Relaxed structures: Im-3m W(110) on I4/mcm Ta2Ni(110)

12 cells of W(110) on 4 of Ta2Ni(110), with [1-10] along [1-10]; the film is strained by +2.0% and −2.4% in the plane and +0.4% along its normal. The learned potential PET-MAD placed the film on the substrate, for up to three pairs of terminations. DFT then relaxed up to 6 Å on each side of the interface, with the rest of the substrate held and the rest of the film rigid, and the same atoms of each slab alone.

The interface (Ni24Ta48W72), relaxed in r2SCAN+rVV10:
144
Lattice="0 8.721 0 -9.6627 0 0 0 0 38.4" pbc="T T F"
Ta -7.25 2.184 6.902
Ta -2.418 2.184 6.902
Ta -4.834 6.545 6.902
Ta -0.003 6.545 6.902
Ni -8.458 0.002 7.359
Ni -6.042 0.003 7.358
Ni -3.626 0.002 7.359
Ni -1.21 0.003 7.358
Ni -8.457 4.363 7.358
Ni -6.042 4.362 7.359
Ni -3.626 4.363 7.358
Ni -1.211 4.362 7.359
Ta -4.833 2.182 8.236
Ta -0.002 2.182 8.236
Ta -7.249 6.543 8.236
Ta -2.418 6.543 8.236
Ta -7.249 0.795 9.568
Ta -2.418 0.795 9.568
Ta -7.252 3.567 9.569
Ta -2.42 3.567 9.569
Ta -4.833 5.156 9.568
Ta -0.002 5.156 9.568
Ta -4.836 7.928 9.569
Ta -0.005 7.928 9.569
Ta -4.831 2.181 10.946
Ta 0 2.181 10.946
Ta -7.247 6.542 10.946
Ta -2.415 6.542 10.946
Ni -8.455 0 11.716
Ni -6.039 0 11.716
Ni -3.624 0 11.716
Ni -1.208 0 11.716
Ni -8.455 4.36 11.716
Ni -6.039 4.36 11.716
Ni -3.624 4.36 11.716
Ni -1.208 4.36 11.716
Ta -7.247 2.18 12.51
Ta -2.416 2.18 12.51
Ta -4.831 6.541 12.51
Ta 0 6.541 12.51
Ta -9.658 0.807 13.879
Ta -4.836 0.792 13.878
Ta -4.827 3.553 13.879
Ta -0.005 3.567 13.879
Ta -7.244 5.153 13.879
Ta -2.424 5.168 13.879
Ta -7.255 7.913 13.879
Ta -2.413 7.928 13.879
Ta -7.247 2.2 15.304
Ta -2.415 2.16 15.304
Ta -0.007 6.52 15.302
Ta -4.839 6.561 15.302
Ni -8.459 0 16.032
Ni -6.071 0.031 16.029
Ni -1.24 4.329 16.029
Ni -6.013 4.389 16.03
Ni -3.628 4.36 16.032
Ni -1.181 8.692 16.029
Ni -3.626 0 16.076
Ni -8.458 4.36 16.077
Ta -7.244 6.534 17.049
Ta -2.413 6.547 17.049
Ta -4.842 2.17 17.059
Ta -0.01 2.19 17.059
Ta -2.228 0.668 18.118
Ta -7.377 0.93 18.125
Ta -2.546 3.428 18.124
Ta -7.06 3.691 18.118
Ta -0.195 5.026 18.117
Ta -4.717 5.297 18.125
Ta -9.548 7.783 18.124
Ta -5.025 8.055 18.116
W -9.332 1.05 20.333
W -4.5 3.306 20.332
W -2.782 5.412 20.332
W -7.613 7.665 20.331
W -6.009 1.103 20.421
W -1.177 3.252 20.42
W -6.103 5.463 20.419
W -1.272 7.614 20.418
W -2.959 1.138 20.521
W -7.79 3.218 20.52
W -9.159 5.499 20.526
W -4.328 7.578 20.526
W -7.675 1.073 22.653
W -4.463 1.091 22.673
W -1.22 1.08 22.664
W -9.295 3.264 22.673
W -6.051 3.276 22.664
W -2.843 3.282 22.653
W -4.443 5.434 22.654
W -1.236 5.44 22.664
W -7.652 5.451 22.673
W -9.274 7.643 22.654
W -6.067 7.637 22.665
W -2.821 7.626 22.673
W -9.28 1.09 24.896
W -6.068 1.09 24.901
W -2.838 1.089 24.899
W -7.669 3.267 24.899
W -4.449 3.265 24.896
W -1.236 3.265 24.901
W -9.28 5.449 24.899
W -6.051 5.45 24.901
W -2.838 5.451 24.896
W -7.67 7.625 24.896
W -4.449 7.627 24.899
W -1.22 7.626 24.901
W -7.669 1.087 27.137
W -4.448 1.087 27.137
W -1.227 1.087 27.137
W -9.28 3.268 27.137
W -6.059 3.268 27.137
W -2.838 3.268 27.137
W -7.669 5.448 27.137
W -4.448 5.448 27.137
W -1.227 5.448 27.137
W -9.28 7.628 27.137
W -6.059 7.628 27.137
W -2.838 7.628 27.137
W -9.277 1.085 29.371
W -6.056 1.085 29.371
W -2.835 1.085 29.371
W -7.666 3.266 29.371
W -4.446 3.266 29.371
W -1.225 3.266 29.371
W -9.277 5.446 29.371
W -6.056 5.446 29.371
W -2.835 5.446 29.371
W -7.666 7.626 29.371
W -4.446 7.626 29.371
W -1.225 7.626 29.371
W -7.66 1.083 31.529
W -4.439 1.083 31.529
W -1.218 1.083 31.529
W -9.27 3.263 31.529
W -6.049 3.263 31.529
W -2.828 3.263 31.529
W -7.66 5.443 31.529
W -4.439 5.443 31.529
W -1.218 5.443 31.529
W -9.27 7.624 31.529
W -6.049 7.624 31.529
W -2.828 7.624 31.529

The strained slab of Im-3m W(110) alone (W72), relaxed in r2SCAN+rVV10:
72
Lattice="0 8.721 0 -9.6627 0 0 0 0 25.6" pbc="T T F"
W -9.288 1.087 7.267
W -6.067 1.087 7.267
W -2.846 1.087 7.267
W -7.678 3.267 7.267
W -4.457 3.267 7.267
W -1.236 3.267 7.266
W -9.288 5.447 7.267
W -6.067 5.448 7.267
W -2.846 5.447 7.267
W -7.678 7.628 7.267
W -4.457 7.628 7.267
W -1.236 7.628 7.266
W -7.679 1.087 9.438
W -4.459 1.087 9.438
W -1.238 1.087 9.438
W -9.29 3.268 9.438
W -6.069 3.267 9.438
W -2.848 3.267 9.438
W -7.68 5.448 9.438
W -4.459 5.448 9.438
W -1.238 5.448 9.438
W -9.29 7.628 9.438
W -6.069 7.628 9.438
W -2.848 7.628 9.438
W -9.29 1.088 11.684
W -6.07 1.088 11.684
W -2.849 1.088 11.684
W -7.68 3.268 11.684
W -4.459 3.268 11.684
W -1.238 3.268 11.684
W -9.29 5.449 11.684
W -6.069 5.449 11.684
W -2.849 5.449 11.684
W -7.68 7.629 11.684
W -4.459 7.629 11.684
W -1.238 7.629 11.684
W -7.682 1.089 13.922
W -4.461 1.089 13.922
W -1.24 1.089 13.922
W -9.292 3.269 13.922
W -6.071 3.269 13.922
W -2.85 3.269 13.922
W -7.682 5.449 13.922
W -4.461 5.449 13.922
W -1.24 5.449 13.922
W -9.292 7.629 13.922
W -6.071 7.629 13.922
W -2.85 7.629 13.922
W -9.289 1.087 16.156
W -6.068 1.087 16.156
W -2.848 1.087 16.156
W -7.679 3.267 16.156
W -4.458 3.267 16.156
W -1.237 3.267 16.156
W -9.289 5.447 16.156
W -6.068 5.447 16.156
W -2.848 5.447 16.156
W -7.679 7.628 16.156
W -4.458 7.628 16.156
W -1.237 7.628 16.156
W -7.672 1.084 18.314
W -4.451 1.084 18.314
W -1.23 1.084 18.314
W -9.283 3.264 18.314
W -6.062 3.264 18.314
W -2.841 3.264 18.314
W -7.672 5.445 18.314
W -4.451 5.445 18.314
W -1.23 5.445 18.314
W -9.283 7.625 18.314
W -6.062 7.625 18.314
W -2.841 7.625 18.314

The interface (Ni24Ta48W72), relaxed in r2SCAN+rVV10:
144
Lattice="0 8.721 0 -9.6627 0 0 0 0 38.4" pbc="T T F"
Ta -9.66 2.179 6.677
Ta -4.829 2.179 6.677
Ta -7.244 6.54 6.677
Ta -2.413 6.54 6.677
Ta -7.243 0.768 7.809
Ta -2.412 0.768 7.809
Ta -7.245 3.586 7.81
Ta -2.413 3.586 7.81
Ta -9.659 5.128 7.809
Ta -4.827 5.128 7.809
Ta -9.66 7.947 7.81
Ta -4.829 7.947 7.81
Ta -4.833 2.18 9.223
Ta -0.001 2.18 9.223
Ta -7.248 6.54 9.223
Ta -2.417 6.54 9.223
Ni -8.452 0 9.969
Ni -3.62 0 9.969
Ni -8.453 4.358 9.968
Ni -6.036 4.361 9.969
Ni -3.621 4.358 9.968
Ni -1.205 4.361 9.969
Ni -6.037 8.719 9.968
Ni -1.206 8.719 9.968
Ta -7.246 2.181 10.803
Ta -2.415 2.181 10.803
Ta -4.831 6.541 10.803
Ta 0.001 6.541 10.803
Ta -4.831 0.794 12.153
Ta 0 0.794 12.153
Ta -4.831 3.567 12.153
Ta 0 3.567 12.153
Ta -7.247 5.154 12.153
Ta -2.416 5.154 12.153
Ta -7.247 7.927 12.153
Ta -2.416 7.927 12.153
Ta -7.247 2.18 13.54
Ta -2.416 2.18 13.54
Ta -4.831 6.541 13.54
Ta 0 6.541 13.54
Ni -3.634 0.002 14.327
Ni -1.209 0.001 14.313
Ni -8.461 4.358 14.332
Ni -6.038 4.362 14.313
Ni -3.613 4.361 14.326
Ni -8.45 8.719 14.332
Ni -6.046 0.003 14.356
Ni -1.2 4.359 14.356
Ta -4.837 2.196 15.149
Ta -2.41 6.551 15.139
Ta 0 2.163 15.162
Ta -7.247 6.528 15.154
Ta -2.431 0.813 16.427
Ta -7.242 3.555 16.431
Ta -4.815 5.18 16.426
Ta -0.004 7.907 16.434
Ta -7.279 0.779 16.538
Ta -2.409 3.592 16.516
Ta -9.632 5.134 16.541
Ta -4.838 7.957 16.518
Ta -4.847 2.293 17.936
Ta -2.407 6.622 17.913
Ta -0.112 2.041 17.976
Ta -7.151 6.435 17.953
Ni -6.057 0.032 18.625
Ni -3.612 0.279 18.637
Ni -6.005 4.356 18.626
Ni -1.183 4.364 18.625
Ni -3.638 4.637 18.65
Ni -1.255 8.658 18.632
Ni -8.375 3.985 18.674
Ni -8.528 8.367 18.68
W -8.367 1.175 20.614
W -1.987 1.165 20.649
W -3.57 3.271 20.645
W -8.455 5.527 20.61
W -5.181 5.526 20.649
W -3.583 7.636 20.639
W -5.164 1.141 20.68
W -6.814 3.29 20.676
W -0.34 3.284 20.692
W -2.006 5.503 20.677
W -6.836 7.644 20.686
W -0.351 7.65 20.679
W -6.81 1.125 22.893
W -3.579 1.124 22.886
W -0.362 1.132 22.875
W -8.41 3.318 22.886
W -5.194 3.314 22.879
W -1.978 3.317 22.898
W -6.804 5.492 22.874
W -3.587 5.486 22.884
W -0.357 5.486 22.893
W -8.418 7.678 22.885
W -5.19 7.678 22.897
W -1.972 7.674 22.879
W -8.415 1.134 25.12
W -5.194 1.134 25.128
W -1.973 1.132 25.125
W -6.807 3.312 25.124
W -3.585 3.31 25.121
W -0.362 3.31 25.128
W -8.413 5.495 25.12
W -5.193 5.493 25.125
W -1.973 5.495 25.127
W -6.805 7.671 25.127
W -3.582 7.67 25.121
W -0.36 7.672 25.125
W -6.804 1.132 27.363
W -3.583 1.132 27.363
W -0.362 1.132 27.363
W -8.414 3.312 27.363
W -5.193 3.312 27.363
W -1.972 3.312 27.363
W -6.804 5.493 27.363
W -3.583 5.493 27.363
W -0.362 5.493 27.363
W -8.414 7.673 27.363
W -5.193 7.673 27.363
W -1.972 7.673 27.363
W -8.411 1.13 29.596
W -5.191 1.13 29.596
W -1.97 1.13 29.596
W -6.801 3.31 29.596
W -3.58 3.31 29.596
W -0.359 3.31 29.596
W -8.411 5.491 29.596
W -5.191 5.491 29.596
W -1.97 5.491 29.596
W -6.801 7.671 29.596
W -3.58 7.671 29.596
W -0.359 7.671 29.596
W -6.794 1.128 31.754
W -3.573 1.128 31.754
W -0.352 1.128 31.754
W -8.405 3.308 31.754
W -5.184 3.308 31.754
W -1.963 3.308 31.754
W -6.794 5.488 31.754
W -3.573 5.488 31.754
W -0.352 5.488 31.754
W -8.405 7.668 31.754
W -5.184 7.668 31.754
W -1.963 7.668 31.754

The interface (Ni24Ta48W72), relaxed in r2SCAN+rVV10:
144
Lattice="0 8.721 0 -9.6627 0 0 0 0 38.4" pbc="T T F"
Ta -7.245 0.849 7.042
Ta -2.414 0.849 7.042
Ta -7.247 3.518 7.043
Ta -2.415 3.518 7.043
Ta -9.661 5.21 7.042
Ta -4.829 5.21 7.042
Ta -4.831 7.878 7.043
Ta 0 7.878 7.043
Ta -4.831 2.183 8.057
Ta 0 2.183 8.057
Ta -7.247 6.543 8.057
Ta -2.415 6.543 8.057
Ni -8.454 0.001 9.085
Ni -3.622 0.001 9.085
Ni -8.454 4.36 9.085
Ni -6.038 4.361 9.085
Ni -3.623 4.36 9.085
Ni -1.207 4.361 9.085
Ni -6.039 8.72 9.085
Ni -1.207 8.72 9.085
Ta -7.249 2.181 9.804
Ta -2.418 2.181 9.804
Ta -4.833 6.541 9.804
Ta -0.002 6.541 9.804
Ta -4.831 0.805 11.237
Ta 0.001 0.805 11.237
Ta -4.832 3.561 11.238
Ta -0.001 3.561 11.238
Ta -7.246 5.166 11.237
Ta -2.415 5.166 11.237
Ta -7.248 7.921 11.238
Ta -2.417 7.921 11.238
Ta -7.247 2.18 12.585
Ta -2.416 2.18 12.585
Ta -4.831 6.541 12.585
Ta 0 6.541 12.585
Ni -8.455 0 13.379
Ni -6.039 0 13.379
Ni -3.624 0 13.379
Ni -1.208 0 13.379
Ni -8.455 4.36 13.379
Ni -6.039 4.36 13.379
Ni -3.624 4.36 13.379
Ni -1.208 4.36 13.379
Ta -9.661 2.181 14.178
Ta -4.832 2.178 14.18
Ta -7.248 6.526 14.196
Ta -2.417 6.556 14.189
Ta -7.243 0.754 15.546
Ta -2.412 3.605 15.537
Ta -2.416 0.81 15.568
Ta -7.247 3.553 15.578
Ta -9.649 5.144 15.578
Ta -4.851 5.132 15.581
Ta -4.82 7.937 15.579
Ta -0.018 7.949 15.58
Ta -9.646 2.2 16.934
Ta -4.832 2.163 16.939
Ta -2.43 6.726 16.947
Ta -7.26 6.355 16.968
Ni -3.618 4.462 17.798
Ni -1.217 4.49 17.805
Ni -8.454 8.615 17.802
Ni -6.041 8.589 17.815
Ni -3.633 0.129 18.033
Ni -1.203 0.158 18.021
Ni -8.471 4.242 18.044
Ni -6.034 4.214 18.035
Ta -7.244 1.957 18.14
Ta -2.408 2.404 18.12
Ta -4.832 6.515 18.215
Ta -0.024 6.565 18.215
W -2.468 5.479 20.096
W -7.301 7.681 20.106
W -8.981 1.108 20.204
W -5.615 1.111 20.232
W -4.146 3.329 20.202
W -0.786 3.327 20.23
W -2.478 1.128 20.364
W -7.307 3.305 20.365
W -8.827 5.491 20.414
W -5.785 5.491 20.412
W -4.003 7.659 20.406
W -0.948 7.659 20.405
W -7.306 1.113 22.473
W -4.101 1.141 22.543
W -0.845 1.139 22.543
W -8.933 3.292 22.544
W -5.676 3.293 22.545
W -2.475 3.323 22.469
W -4.067 5.477 22.527
W -0.88 5.48 22.533
W -8.899 7.678 22.527
W -5.712 7.675 22.533
W -7.304 5.49 22.562
W -2.473 7.663 22.557
W -8.913 1.126 24.767
W -5.697 1.126 24.768
W -2.474 1.133 24.757
W -7.305 3.3 24.758
W -4.081 3.307 24.765
W -0.867 3.307 24.767
W -8.92 5.488 24.773
W -5.69 5.487 24.774
W -2.474 5.483 24.762
W -7.306 7.672 24.762
W -4.089 7.667 24.771
W -0.86 7.668 24.773
W -7.305 1.126 27.006
W -4.084 1.126 27.006
W -0.863 1.126 27.006
W -8.915 3.307 27.006
W -5.695 3.307 27.006
W -2.474 3.307 27.006
W -7.305 5.487 27.006
W -4.084 5.487 27.006
W -0.863 5.487 27.006
W -8.915 7.667 27.006
W -5.695 7.667 27.006
W -2.474 7.667 27.006
W -8.913 1.125 29.24
W -5.692 1.125 29.24
W -2.471 1.125 29.24
W -7.302 3.305 29.24
W -4.081 3.305 29.24
W -0.861 3.305 29.24
W -8.913 5.485 29.24
W -5.692 5.485 29.24
W -2.471 5.485 29.24
W -7.302 7.665 29.24
W -4.081 7.665 29.24
W -0.861 7.665 29.24
W -7.296 1.122 31.398
W -4.075 1.122 31.398
W -0.854 1.122 31.398
W -8.906 3.302 31.398
W -5.685 3.302 31.398
W -2.464 3.302 31.398
W -7.296 5.482 31.398
W -4.075 5.482 31.398
W -0.854 5.482 31.398
W -8.906 7.663 31.398
W -5.685 7.663 31.398
W -2.464 7.663 31.398
